Relaxed surfaces of CsRbBa3IrTa3O13 (Amm2)

Miller indices refer to the conventional cell with roughly a = 5.7 Å, b = 5.7 Å, c = 39.4 Å. A slab's termination, or an adsorbate's site, needn't be the most stable one. Unless it was free, the lattice is the bulk crystal's, which may come from another functional.

A (122) slab (30 Ba, 10 Cs, 10 Ir, 130 O, 10 Rb and 30 Ta atoms), relaxed in r2SCAN+rVV10 with the first 79 atoms held:
220
Lattice="12.7585 0 0 1.2759 19.9105 0 0 0 28.9533" pbc="T T F"
Ta 11.483 16.47 12.215
Ba 1.276 6.123 12.265
O 7.655 6.106 12.268
Ta 7.655 3.937 12.548
Ba 5.103 14.291 12.496
O 11.483 14.283 12.497
O 9.531 8.178 12.63
O 3.177 8.184 12.68
Rb 1.276 1.761 12.829
O 7.655 2.117 12.783
Ta 11.483 12.291 12.755
O 7.014 16.36 12.883
O 13.385 16.358 12.869
Ba 5.103 10.289 13.013
O 11.483 10.31 13.011
O 3.186 4.196 13.168
O 9.559 4.194 13.154
Cs 8.931 19.022 13.171
Ir 11.483 8.249 13.277
O 2.552 18.403 13.251
O 7.005 12.382 13.424
O 13.359 12.375 13.374
O 11.483 6.203 13.541
Ba 5.103 6.286 13.531
Ta 2.552 16.575 13.488
Ta 11.483 4.154 13.806
O 2.552 14.514 13.754
Ba 8.931 14.454 13.762
O 0.676 8.345 13.921
O 7.03 8.338 13.871
O 11.483 2.319 14.043
Ir 2.552 12.474 14.018
Rb 5.103 1.927 14.094
O 4.477 16.522 14.141
O 10.848 16.52 14.127
O 2.552 10.409 14.284
Ba 8.931 10.452 14.279
O 0.648 4.359 14.426
O 7.021 4.357 14.413
Cs 12.759 19.201 14.435
Ta 2.552 8.443 14.538
O 6.379 18.612 14.511
O 10.857 12.536 14.615
O 4.503 12.542 14.665
Ta 6.379 16.797 14.745
O 2.552 6.433 14.798
Ba 8.931 6.45 14.796
O 6.379 14.61 15.028
Ba 12.759 14.618 15.027
Ta 2.552 4.264 15.078
O 4.428 8.505 15.161
O 10.832 8.511 15.211
O 2.552 2.444 15.314
Ta 6.379 12.618 15.285
Rb 8.931 2.088 15.36
O 1.91 16.687 15.414
O 8.282 16.685 15.399
O 6.379 10.637 15.541
Ba 12.759 10.616 15.544
O 4.455 4.521 15.685
O 10.841 4.523 15.699
Cs 3.828 19.349 15.702
Ir 6.379 8.576 15.808
O 10.207 18.73 15.782
O 8.256 12.702 15.905
O 1.901 12.709 15.955
Ta 10.207 16.902 16.018
O 6.379 6.53 16.072
Ba 12.759 6.613 16.061
Ta 6.379 4.481 16.337
Ba 3.828 14.781 16.292
O 10.207 14.841 16.285
O 1.926 8.665 16.401
O 8.331 8.672 16.451
Ir 10.207 12.801 16.548
Rb 12.759 2.254 16.625
O 6.379 2.646 16.574
O 5.745 16.847 16.657
O 12.132 16.849 16.672
O 12.226 16.466 7.361
O 8.26 5.093 7.661
O 11.272 11.618 8.316
O 8.583 2.157 8.373
O 4.756 11.731 8.421
O 12.919 13.651 8.402
Ba 2.863 5.831 8.54
Ir 13.032 11.607 8.548
Ir 9.126 6.619 8.559
Ta 13.059 15.486 8.591
Cs 10.034 18.026 8.605
O 4.611 7.565 8.844
Ba 6.541 13.669 8.8
Rb 2.743 1.229 8.945
Ta 9.087 3.812 8.854
O 2.114 15.913 8.854
O 10.858 7.67 8.965
O 12.911 9.608 8.972
Ba 6.217 9.672 9.103
O 10.936 3.788 9.231
O 8.366 15.673 9.17
O 3.946 17.849 9.314
O 4.409 3.791 9.391
O 12.912 5.732 9.365
O 1.944 11.811 9.439
Ta 12.694 7.831 9.526
O 8.223 11.855 9.548
O 0.205 2.017 9.719
Ba 6.29 5.852 9.731
O 3.887 14.016 9.846
Ta 3.877 16.103 9.837
Ba 10.151 13.752 9.898
O 1.868 7.738 10.015
Ta 3.882 11.916 10.036
Rb 6.409 1.487 10.109
Ta 12.78 3.806 10.053
O 8.372 7.813 10.068
O 12.205 15.913 10.249
Ba 10.133 10.102 10.259
O 5.76 15.955 10.251
O 3.884 9.992 10.448
Cs 1.306 18.695 10.376
O 1.893 3.978 10.537
O 8.316 3.889 10.584
O 7.775 18.056 10.607
Ir 3.836 7.93 10.709
O 5.674 12.076 10.905
Ta 7.747 16.233 10.851
O 3.825 5.901 11.032
O 12.087 12.098 10.99
Ta 3.871 3.816 11.218
Ba 10.236 6.054 11.215
O 12.209 7.999 11.324
Ba 1.314 13.951 11.319
O 7.642 14.132 11.27
O 3.788 1.968 11.434
O 5.792 8.016 11.355
Rb 10.232 1.535 11.481
Ir 7.634 12.108 11.481
O 3.174 16.226 11.559
O 9.647 16.156 11.601
O 7.648 10.041 11.669
Ba 1.336 10.149 11.694
O 5.794 4.012 11.848
O 12.115 3.991 11.798
O 11.533 18.257 11.808
Cs 5.222 18.833 11.85
Ta 7.662 8.131 12.004
O 3.155 12.22 12.022
O 9.585 12.199 12.11
Ba 3.787 10.851 16.801
O 1.937 4.689 16.889
O 10.185 10.758 16.851
O 8.281 4.688 16.959
Cs 7.641 19.581 17.03
Ta 10.173 8.735 17.142
O 5.811 12.823 17.067
O 1.291 18.996 17.145
O 12.121 12.893 17.23
O 10.205 6.785 17.316
Ta 1.307 17.164 17.337
Ba 3.682 6.72 17.354
Ba 7.466 14.97 17.501
O 12.091 8.86 17.647
O 1.299 14.913 17.574
Ta 10.223 4.589 17.711
O 5.62 8.924 17.659
Rb 3.679 2.358 17.903
O 10.199 2.743 17.948
Ta 1.2 12.98 17.886
O 3.234 16.947 17.85
O 9.513 17.052 17.926
O 12.126 4.869 18.09
Ba 7.582 10.848 18.109
O 1.225 10.979 18.083
O 5.734 4.839 18.209
Ir 1.217 8.955 18.357
O 5.062 19.19 18.421
O 1.171 6.955 18.519
O 9.44 13.069 18.521
O 3.07 12.977 18.617
Cs 11.502 19.556 18.573
Ta 5.073 17.376 18.679
Ta 1.224 4.762 19.029
Ba 7.75 6.832 19.034
O 9.651 8.994 18.951
O 4.996 14.846 18.976
Ba 11.577 15.289 18.965
O 1.139 2.914 19.114
O 3.093 9.126 19.053
O 13.537 17.068 19.146
O 6.923 17.099 19.229
Rb 7.711 2.777 19.402
O 9.699 5.088 19.449
Ba 11.346 11.115 19.423
Ir 4.902 13.001 19.437
O 3.106 5.029 19.526
Ta 5.085 8.954 19.458
O 4.81 11.074 19.615
O 4.938 7.113 19.728
O 13.334 13.193 19.708
Ta 8.919 17.395 19.7
Cs 2.466 19.709 19.804
Ba 11.697 7.149 19.907
O 8.674 19.21 19.852
Ta 5.04 4.798 19.975
O 6.851 12.943 20.02
O 13.195 9.367 20.146
Ba 2.635 15.375 20.072
O 6.747 9.201 20.166
Ta 8.637 13.466 20.191
O 5.006 2.991 20.261
O 8.752 15.327 20.255
O 4.264 17.37 20.343
O 10.559 17.243 20.476
Rb 11.447 3.149 20.619
O 0.386 5.164 20.613
Ba 2.27 11.129 20.566
O 6.536 5.265 20.9
Cs 4.955 0.131 21.107
O 9.718 12.511 21.266

A (120) slab (30 Ba, 10 Cs, 10 Ir, 130 O, 10 Rb and 30 Ta atoms), relaxed in r2SCAN+rVV10 with the first 80 atoms held:
220
Lattice="12.7585 0 0 -6.3793 19.7463 0 0 0 29.1522" pbc="T T F"
Rb 1.276 1.445 12.659
O 7.655 1.805 12.659
Ta 7.655 3.64 12.659
Ba 1.276 5.844 12.659
O 7.655 5.827 12.659
Ta 7.655 7.853 12.659
O 7.655 9.836 12.659
Ba 1.276 9.88 12.659
Ir 7.655 11.918 12.659
Ba 1.276 13.915 12.659
O 7.655 13.976 12.659
Ta -5.103 16.053 12.659
O -5.103 17.896 12.659
Cs 1.276 18.521 12.659
O 3.186 3.818 13.307
O 9.559 3.818 13.293
O 3.177 7.835 13.335
O 9.531 7.835 13.284
O -3.152 11.903 13.309
O 3.202 11.903 13.259
O -3.179 15.917 13.301
O 3.193 15.917 13.286
Rb 5.103 1.449 13.935
O 11.483 1.844 13.935
Ta 11.483 3.693 13.935
O -1.276 5.76 13.935
Ba 5.103 5.844 13.935
Ir -1.276 7.823 13.935
O -1.276 9.901 13.935
Ba 5.103 9.88 13.935
Ta -1.276 11.899 13.935
O -1.276 13.907 13.935
Ba 5.103 13.915 13.935
Ta -1.276 16.112 13.935
O -1.276 17.942 13.935
Cs 5.103 18.536 13.935
O 7.03 7.835 14.535
O 0.648 3.818 14.576
O 7.021 3.818 14.562
O 0.676 7.835 14.585
O 0.6 11.903 14.56
O 7.005 11.903 14.61
O 0.627 15.917 14.569
O 7.014 15.917 14.584
Rb 8.931 1.445 15.211
O 2.552 1.805 15.211
Ta 2.552 3.64 15.211
O 2.552 5.827 15.211
Ba 8.931 5.844 15.211
Ta 2.552 7.853 15.211
O 2.552 9.836 15.211
Ba 8.931 9.88 15.211
Ir 2.552 11.918 15.211
Ba -3.828 13.915 15.211
O 2.552 13.976 15.211
Ta 2.552 16.053 15.211
O 2.552 17.896 15.211
Cs -3.828 18.521 15.211
O 4.455 3.818 15.845
O 4.428 7.835 15.836
O -1.901 11.903 15.811
O -1.91 15.917 15.837
O 10.841 3.818 15.859
O -1.926 7.835 15.886
O 4.503 11.903 15.861
O 4.477 15.917 15.852
Rb 0 1.449 16.486
O 6.379 1.844 16.486
Ta 6.379 3.693 16.486
Ba 0 5.844 16.486
O 6.379 5.76 16.486
Ir 6.379 7.823 16.486
Ba 0 9.88 16.486
O 6.379 9.901 16.486
Ta 6.379 11.899 16.486
Ba 0 13.915 16.486
O 6.379 13.907 16.486
Ta 6.379 16.112 16.486
O 6.379 17.942 16.486
Cs 0 18.536 16.486
O 7.444 4.026 8.129
O 7.434 15.722 8.09
O 7.393 11.753 8.178
O 1.134 7.826 8.274
Cs 2.64 18.579 8.55
O -3.589 17.804 8.746
Rb 2.67 1.369 8.809
Ba 2.711 9.838 8.842
O 9.111 1.914 8.897
Ba 2.796 5.935 8.926
O -1.571 8.022 8.933
O -3.602 13.79 8.935
Ba 2.677 13.904 8.903
Ta 9.007 3.746 9.006
Ta -3.727 11.84 8.976
Ta -3.749 15.988 8.957
O 9.084 5.928 9.091
O 9.207 9.861 9.073
Ir 9.382 7.822 9.186
O -1.662 11.859 9.209
O 11.024 4.003 9.305
O 4.522 7.867 9.415
O -1.742 15.732 9.354
O 4.401 3.844 9.509
O 4.403 11.949 9.47
O 4.389 15.789 9.516
Cs 6.346 18.222 9.515
Rb 6.342 1.743 9.687
O 0.193 2.01 9.749
O 0.221 17.678 9.674
Ir 0.146 11.884 9.766
Ba 6.408 13.931 9.788
Ba 6.352 5.79 9.936
Ta 0.191 7.893 9.862
Ba 6.392 9.892 9.942
O 0.24 13.934 9.866
O 0.178 5.824 9.989
O 0.206 9.887 9.979
Ta -0.046 3.775 10.191
Ta -0.037 15.938 10.179
O 8.099 7.858 10.648
O 1.967 11.914 10.647
O 1.911 3.906 10.665
O 1.933 15.811 10.692
O 8.371 3.827 10.804
O 1.945 7.866 10.807
O 8.432 11.898 10.77
O -4.384 15.905 10.752
O 3.827 17.972 11.238
Rb 10.29 1.326 11.333
O 3.816 1.815 11.345
Ta 3.856 3.679 11.305
O 3.854 9.916 11.336
Ta 3.884 11.914 11.346
Ta 3.868 16.125 11.302
Cs -2.467 18.537 11.275
O 3.871 5.793 11.392
Ir 3.885 7.85 11.381
Ba -2.347 9.915 11.423
Ba -2.488 13.84 11.395
O 3.819 13.88 11.392
Ba 10.281 5.874 11.479
O -0.652 7.839 11.859
O -0.658 3.766 11.971
O 5.793 3.822 11.983
O 5.813 7.838 12.013
O 5.739 11.893 11.951
O -0.637 15.943 11.981
O 5.76 15.919 11.986
O -0.683 11.925 12.139
O 1.97 7.836 16.995
O 1.922 3.838 17.109
O 8.26 3.832 17.147
O 8.253 11.909 17.115
O -4.525 15.904 17.141
O 1.938 15.917 17.115
O 8.312 7.836 17.211
O 1.953 11.834 17.259
Ba 3.607 13.881 17.635
Rb 3.693 1.377 17.745
Ba 3.604 5.892 17.725
Ba 3.621 9.814 17.714
Ta 10.168 3.634 17.834
O 10.217 5.852 17.754
Ta 10.225 7.837 17.819
O -2.556 9.825 17.798
Ir -2.572 11.89 17.769
O -2.569 13.945 17.757
Ta -2.573 16.115 17.834
Cs 3.719 18.49 17.82
O 10.16 1.783 17.883
O -2.605 17.969 17.872
O -0.657 3.858 18.287
O -0.627 11.837 18.347
O -0.655 15.913 18.281
O 5.626 7.71 18.394
O 5.723 15.977 18.439
O 5.738 3.782 18.471
O -0.674 7.856 18.504
O 6.054 11.9 18.519
O 1.076 1.721 19.012
O 1.189 13.874 19.027
Ta 1.118 3.548 19.139
O 1.157 5.905 19.112
Ba 7.863 13.866 19.071
O 1.084 18.017 19.112
Ba 7.754 5.937 19.169
O 1.167 9.791 19.227
Ba 7.764 9.839 19.178
Ta 1.105 16.178 19.172
Rb 7.6 1.595 19.253
Ta 1.164 11.94 19.275
Ir 1.198 7.835 19.39
Cs -5.14 18.271 19.439
O 9.624 3.943 19.626
O -3.163 15.867 19.621
O 3.088 3.619 19.687
O 9.628 7.806 19.662
O -3.216 11.85 19.716
O 3.074 16.096 19.732
O 3.091 7.766 19.948
O 4.92 9.839 20.038
Ir 4.805 11.818 19.972
Ta 4.862 3.968 20.125
O 2.939 11.873 20.142
Ta 4.848 15.672 20.089
Ta 5.051 7.945 20.166
O 5.033 13.826 20.202
Ba -1.193 5.784 20.316
Ba -1.346 9.944 20.3
Ba -1.328 13.957 20.293
O 5.09 5.801 20.45
Rb 11.378 1.713 20.577
O 0.357 3.764 20.793
O 0.322 15.927 20.802
Cs -1.343 18.203 20.794
O 0.223 11.921 20.863
O 6.697 7.936 20.969
O 5.663 2.751 21.162
O 5.713 16.709 21.26

A (120) slab (30 Ba, 10 Cs, 10 Ir, 130 O, 10 Rb and 30 Ta atoms), relaxed in r2SCAN+rVV10 with the first 80 atoms held:
220
Lattice="12.7585 0 0 -6.3793 19.7463 0 0 0 29.1599" pbc="T T F"
Rb 1.276 1.445 12.667
O 7.655 1.805 12.667
Ta 7.655 3.64 12.667
Ba 1.276 5.844 12.667
O 7.655 5.827 12.667
Ta 7.655 7.853 12.667
O 7.655 9.836 12.667
Ba 1.276 9.88 12.667
Ir 7.655 11.918 12.667
Ba 1.276 13.915 12.667
O 7.655 13.976 12.667
Ta -5.103 16.053 12.667
O -5.103 17.896 12.667
Cs 1.276 18.521 12.667
O 3.186 3.818 13.315
O 9.559 3.818 13.301
O 3.177 7.835 13.342
O 9.531 7.835 13.292
O -3.152 11.903 13.317
O 3.202 11.903 13.267
O -3.179 15.917 13.308
O 3.193 15.917 13.293
Rb 5.103 1.449 13.942
O 11.483 1.844 13.942
Ta 11.483 3.693 13.942
O -1.276 5.76 13.942
Ba 5.103 5.844 13.942
Ir -1.276 7.823 13.942
O -1.276 9.901 13.942
Ba 5.103 9.88 13.942
Ta -1.276 11.899 13.942
O -1.276 13.907 13.942
Ba 5.103 13.915 13.942
Ta -1.276 16.112 13.942
O -1.276 17.942 13.942
Cs 5.103 18.536 13.942
O 7.03 7.835 14.543
O 0.648 3.818 14.584
O 7.021 3.818 14.57
O 0.676 7.835 14.593
O 0.6 11.903 14.568
O 7.005 11.903 14.618
O 0.627 15.917 14.577
O 7.014 15.917 14.592
Rb 8.931 1.445 15.218
O 2.552 1.805 15.218
Ta 2.552 3.64 15.218
O 2.552 5.827 15.218
Ba 8.931 5.844 15.218
Ta 2.552 7.853 15.218
O 2.552 9.836 15.218
Ba 8.931 9.88 15.218
Ir 2.552 11.918 15.218
Ba -3.828 13.915 15.218
O 2.552 13.976 15.218
Ta 2.552 16.053 15.218
O 2.552 17.896 15.218
Cs -3.828 18.521 15.218
O 4.428 7.835 15.844
O -1.901 11.903 15.819
O -1.91 15.917 15.845
O 4.455 3.818 15.853
O 10.841 3.818 15.867
O -1.926 7.835 15.894
O 4.503 11.903 15.869
O 4.477 15.917 15.86
Rb 0 1.449 16.494
O 6.379 1.844 16.494
Ta 6.379 3.693 16.494
Ba 0 5.844 16.494
O 6.379 5.76 16.494
Ir 6.379 7.823 16.494
Ba 0 9.88 16.494
O 6.379 9.901 16.494
Ta 6.379 11.899 16.494
Ba 0 13.915 16.494
O 6.379 13.907 16.494
Ta 6.379 16.112 16.494
O 6.379 17.942 16.494
Cs 0 18.536 16.494
O -4.388 16.925 7.907
O 7.415 4 8.14
O 7.273 11.786 8.246
O 1.076 7.898 8.306
O 0.945 15.971 8.339
Cs 2.513 18.455 8.428
Rb 2.702 1.736 8.741
O -3.845 13.907 8.672
O 9.077 1.872 8.906
O -1.617 8.091 8.899
Ba 2.66 9.838 8.941
Ba 2.539 14.048 8.916
Ta 8.977 3.695 9.009
Ba 2.744 5.982 8.956
Ta 8.942 11.735 9.011
Ta -3.604 15.737 8.989
O 9.051 5.895 9.077
O 9.101 9.859 9.076
Ir 9.347 7.748 9.186
O 10.986 3.979 9.323
O 4.478 7.885 9.404
O -1.896 12.027 9.421
O -1.831 16.09 9.413
O 4.382 3.868 9.515
O 4.345 11.94 9.494
O 4.431 15.776 9.546
O 0.2 2.028 9.722
Cs 6.393 18.299 9.681
Rb 6.366 1.626 9.825
Ba 6.327 5.775 9.937
Ta 0.114 7.923 9.889
O 0.125 5.825 9.983
Ba 6.301 9.812 9.962
Ba 6.288 13.803 9.99
Ta 0.147 16.147 9.977
O 0.09 9.869 10.137
Ir -0.056 11.984 10.142
O 0.042 13.982 10.077
O 0.131 17.988 10.092
Ta -0.069 3.787 10.195
O 1.894 3.922 10.661
O 8.081 7.849 10.678
O -4.469 15.935 10.662
O 8.352 3.81 10.809
O 1.904 7.859 10.821
O 1.933 11.94 10.766
O 8.378 11.994 10.774
O 1.947 15.9 10.862
O 3.901 17.991 11.245
Rb 10.265 1.298 11.329
O 3.787 1.825 11.329
Ta 3.853 3.696 11.321
Ta 3.867 16.149 11.323
Cs -2.466 18.5 11.314
O 3.858 5.787 11.409
Ir 3.863 7.846 11.396
Ba -2.42 9.849 11.435
O 3.833 9.918 11.363
Ta 3.824 11.92 11.358
Ba -2.408 13.915 11.43
O 3.84 13.896 11.417
Ba 10.255 5.848 11.487
O -0.695 7.803 11.877
O 5.733 11.901 11.948
O -0.663 3.76 11.979
O 5.785 3.816 11.992
O 5.802 7.841 12.039
O -0.579 11.842 12.046
O 5.776 15.914 12.02
O -0.669 15.906 12.069
O 1.966 7.854 17.003
O 1.925 3.837 17.108
O 8.255 3.833 17.15
O 8.228 11.901 17.139
O 8.309 7.84 17.216
O -4.509 15.918 17.172
O 1.926 15.963 17.186
O 1.937 11.883 17.299
Rb 3.69 1.416 17.748
Ba 3.588 5.903 17.742
Ba 3.635 9.833 17.712
Ba 3.764 13.879 17.669
Ta 10.167 3.636 17.845
O 10.21 5.851 17.758
Ta 10.211 7.83 17.828
O -2.562 9.82 17.821
Ir -2.598 11.879 17.782
O -2.586 13.936 17.755
O 10.147 1.787 17.887
Ta -2.577 16.061 17.85
O -2.51 17.922 17.887
Cs 3.735 18.564 17.888
O -0.663 3.858 18.292
O 5.601 7.749 18.404
O -0.649 11.838 18.352
O 5.67 15.934 18.365
O 5.727 3.791 18.486
O -0.681 7.841 18.513
O 5.947 11.886 18.502
O -0.626 15.797 18.499
O 1.105 1.714 18.986
Ta 1.332 15.926 18.973
O 1.131 5.87 19.137
Ta 1.105 3.539 19.158
Ba 7.728 5.966 19.177
O 1.119 9.798 19.211
Ba 7.719 9.895 19.19
O 1.113 13.879 19.18
Ba 7.697 13.975 19.212
Ta 1.106 11.827 19.294
Rb 7.656 1.746 19.381
Ir 1.183 7.807 19.399
O 1.087 17.654 19.522
Cs -5.09 18.281 19.492
O 9.591 3.951 19.624
O -3.111 15.849 19.649
O 3.072 3.631 19.711
O 9.619 7.801 19.675
O -3.222 11.847 19.742
O 3.039 15.678 19.818
O 3.051 7.786 19.969
Ir 4.675 11.941 19.97
Ta 4.845 3.999 20.139
O 4.879 9.88 20.077
O 4.966 13.802 20.082
Ta 5.028 8.003 20.181
O 2.873 11.66 20.211
Ba -1.515 13.764 20.22
Ta 5.042 15.986 20.174
Ba -1.203 5.731 20.341
Ba -1.374 9.836 20.336
O 5.057 5.832 20.449
O 4.892 17.791 20.397
Rb 11.48 1.416 20.534
Cs -1.428 18.134 20.642
O 0.323 3.684 20.805
O 0.169 11.879 20.884
O 6.678 7.959 20.971
O 6.611 15.666 21.029
O 5.662 2.81 21.198

A (215) slab (30 Ba, 10 Cs, 10 Ir, 130 O, 10 Rb and 30 Ta atoms), relaxed in r2SCAN+rVV10 with the first 90 atoms held:
220
Lattice="12.7586 0 0 0 20.7512 0 0 0 29.8394" pbc="T T F"
Ta 3.828 9.036 12.476
Ta 0 13.278 12.506
Ta 8.931 17.629 12.57
Cs 5.103 1.951 12.868
O 11.483 2.501 13.046
O 3.193 4.628 13.051
O 9.58 4.623 13.065
Ba 1.276 6.726 13.07
O 7.655 6.668 13.052
O 5.704 8.84 13.07
O 12.108 8.825 13.117
O 3.828 10.938 13.09
Ba 10.207 10.958 13.097
O 1.876 13.103 13.106
O 0 15.207 13.129
Ba 6.379 15.19 13.123
O 4.469 17.318 13.129
O 10.855 17.314 13.142
O 8.931 19.389 13.139
O 8.281 13.088 13.154
Rb 2.552 19.768 13.261
Ta 11.483 4.243 13.609
Ir 7.655 8.626 13.684
Ir 3.828 12.915 13.729
Ta 0 17.287 13.801
Cs 8.931 1.544 14.078
O 2.552 2.153 14.274
O 0.627 4.233 14.272
O 7.013 4.229 14.286
Ba 5.103 6.334 14.284
O 11.483 6.341 14.287
O 9.606 8.44 14.308
O 3.202 8.456 14.26
Ba 1.276 10.566 14.311
O 7.655 10.607 14.324
O 5.779 12.703 14.344
O 12.133 12.719 14.296
Ba 10.207 14.798 14.337
O 3.828 14.878 14.363
O 1.904 16.923 14.35
O 8.29 16.919 14.363
O 0 19.034 14.365
Rb 6.379 19.373 14.474
Ta 2.552 3.907 14.841
Ta 11.483 8.252 14.904
Ta 7.655 12.494 14.934
Ta 3.828 16.844 14.998
Cs 0 1.166 15.297
O 6.379 1.717 15.474
O 4.477 3.839 15.493
O 10.849 3.843 15.479
O 2.552 5.883 15.48
Ba 8.931 5.941 15.498
O 7.005 8.04 15.546
O 0.6 8.056 15.498
Ba 5.103 10.173 15.525
O 11.483 10.153 15.518
O 9.531 12.319 15.534
O 3.177 12.303 15.582
Ba 1.276 14.406 15.552
O 7.655 14.422 15.557
O 5.752 16.529 15.571
O 12.124 16.533 15.558
O 3.828 18.604 15.567
Rb 10.207 18.984 15.69
Ta 6.379 3.458 16.037
Ir 2.552 7.841 16.112
Ir 11.483 12.13 16.157
Ta 7.655 16.503 16.229
Cs 3.828 0.759 16.506
O 10.207 1.368 16.703
O 1.91 3.444 16.715
O 8.282 3.449 16.701
Ba 0 5.549 16.713
O 6.379 5.557 16.715
O 4.503 7.656 16.736
O 10.857 7.671 16.688
Ba 8.931 9.781 16.739
O 7.03 11.934 16.725
O 2.552 9.822 16.752
O 0.676 11.919 16.772
Ba 5.103 14.014 16.766
O 11.483 14.093 16.791
O 3.186 16.135 16.791
O 9.559 16.139 16.778
O 7.655 18.249 16.793
Rb 1.276 18.588 16.903
Ta 10.207 3.122 17.269
Ta 6.379 7.467 17.332
Ta 2.552 11.709 17.362
Cs 5.803 4.083 7.891
O 8.842 3.999 8.248
O 7.434 6.402 8.166
Ba 11.655 8.299 8.344
Ba 7.871 12.722 8.316
O 0.659 6.377 8.353
O 9.79 10.536 8.354
O 6.099 14.69 8.354
Ta 8.923 5.666 8.923
O 7.181 9.891 8.96
O 5.073 12.207 8.988
O 0.407 17.544 9.104
O 0.03 3.702 9.346
O 10.887 5.881 9.318
Ba 2.519 7.774 9.411
Ir 5.492 10.478 9.368
O 9.19 7.946 9.453
O 0.637 10.083 9.456
Ba 11.511 12.151 9.532
O 3.341 14.236 9.529
O 9.605 14.269 9.463
Ba 7.689 16.478 9.528
Rb 3.893 0.307 9.564
O 4.425 5.934 9.574
O 5.964 18.564 9.65
Ta 0.059 5.416 9.852
Ta 9.069 9.784 9.944
Ta 5.139 14.26 9.891
Cs 10.32 2.611 10.207
Ta 1.397 18.411 10.33
O 1.197 20.224 10.379
O 3.94 3.251 10.455
Ba 6.436 7.366 10.548
O 4.343 9.532 10.49
Ba 2.498 11.92 10.547
O 3.232 18.007 10.535
O 8.881 11.709 10.629
Ba 11.394 15.972 10.6
O 1.92 5.403 10.708
O 8.313 5.417 10.695
O 0.023 7.559 10.687
O 10.867 9.715 10.722
O 7.006 13.771 10.694
O 5.23 16.004 10.734
O 0.532 13.843 10.752
O 9.53 18.026 10.789
Rb 7.691 20.431 10.795
Ta 3.845 4.968 11.068
Ir 0.053 9.46 11.259
Ir 8.927 13.664 11.282
Ta 5.192 18.107 11.265
Cs 1.287 2.367 11.498
O 7.684 2.9 11.826
O 8.252 9.248 11.763
O 1.997 9.266 11.83
O 4.509 13.435 11.84
O 5.745 5.005 11.887
O 12.092 5.035 11.875
Ba 10.245 7.091 11.869
O 3.833 7.201 11.874
O 0.02 11.392 11.918
O 10.865 13.459 11.935
Ba 2.66 15.471 11.851
O 8.913 15.613 11.939
O 0.625 17.737 11.925
O 5.004 19.854 11.897
Rb 11.383 20.065 11.932
Ba 6.447 11.439 12.03
O 6.99 17.707 12.018
Ta 7.634 4.624 12.429
Ta 11.516 16.124 17.419
O 10.21 5.194 17.842
Ba 12.747 9.392 17.809
Cs 7.755 0.474 17.919
O 5.779 3.035 17.934
O 12.202 3.03 17.875
O 1.898 7.195 17.93
O 8.291 7.264 17.867
O 6.338 9.4 17.891
Ba 3.895 5.315 18.012
O 10.882 11.504 18.031
O 2.572 13.58 17.974
Ba 8.95 13.606 17.962
O 7.052 15.712 17.988
O 0.644 15.778 17.975
O 11.45 17.867 17.986
O 4.402 11.505 18.068
Rb 5.12 18.202 18.258
Ta 1.253 3.005 18.463
Ir 10.268 7.15 18.479
Ir 6.394 11.342 18.584
Ta 2.562 15.796 18.738
O 1.212 1.216 18.934
O 9.525 2.728 18.982
O 5.738 6.834 19.01
Ba 7.805 4.761 19.181
O 12.126 6.958 19.159
O 10.265 9.08 19.164
O 8.308 11.05 19.202
O 4.468 15.3 19.201
O 10.803 15.343 19.156
O 3.206 2.978 19.3
O 1.124 4.768 19.266
Ba 3.965 8.86 19.269
O 1.915 11.111 19.257
Ba 0.02 13.346 19.281
O 2.511 17.542 19.287
O 5.054 0.511 19.435
Cs 11.281 0.459 19.406
O 6.188 13.259 19.355
Ta 4.976 2.348 19.503
Rb 8.921 17.786 19.561
Ta 1.268 6.805 19.652
Ta 10.137 10.959 19.686
Ta 6.477 15.267 19.729
O 1.315 8.694 20.233
O 10.102 12.795 20.272
Ba 3.678 12.954 20.319
O 1.99 14.868 20.276
O 2.923 6.556 20.387
O 8.201 14.827 20.461
O 6.296 16.884 20.499
Ir 0.386 10.371 20.595
O 5.996 3.131 20.75
Cs 2.74 20.103 20.676
Ta 10.234 14.901 20.923
O 11.472 10.675 21.242
O 11.823 14.335 21.612
O 10.201 16.57 21.623
Rb 0.349 16.665 21.566
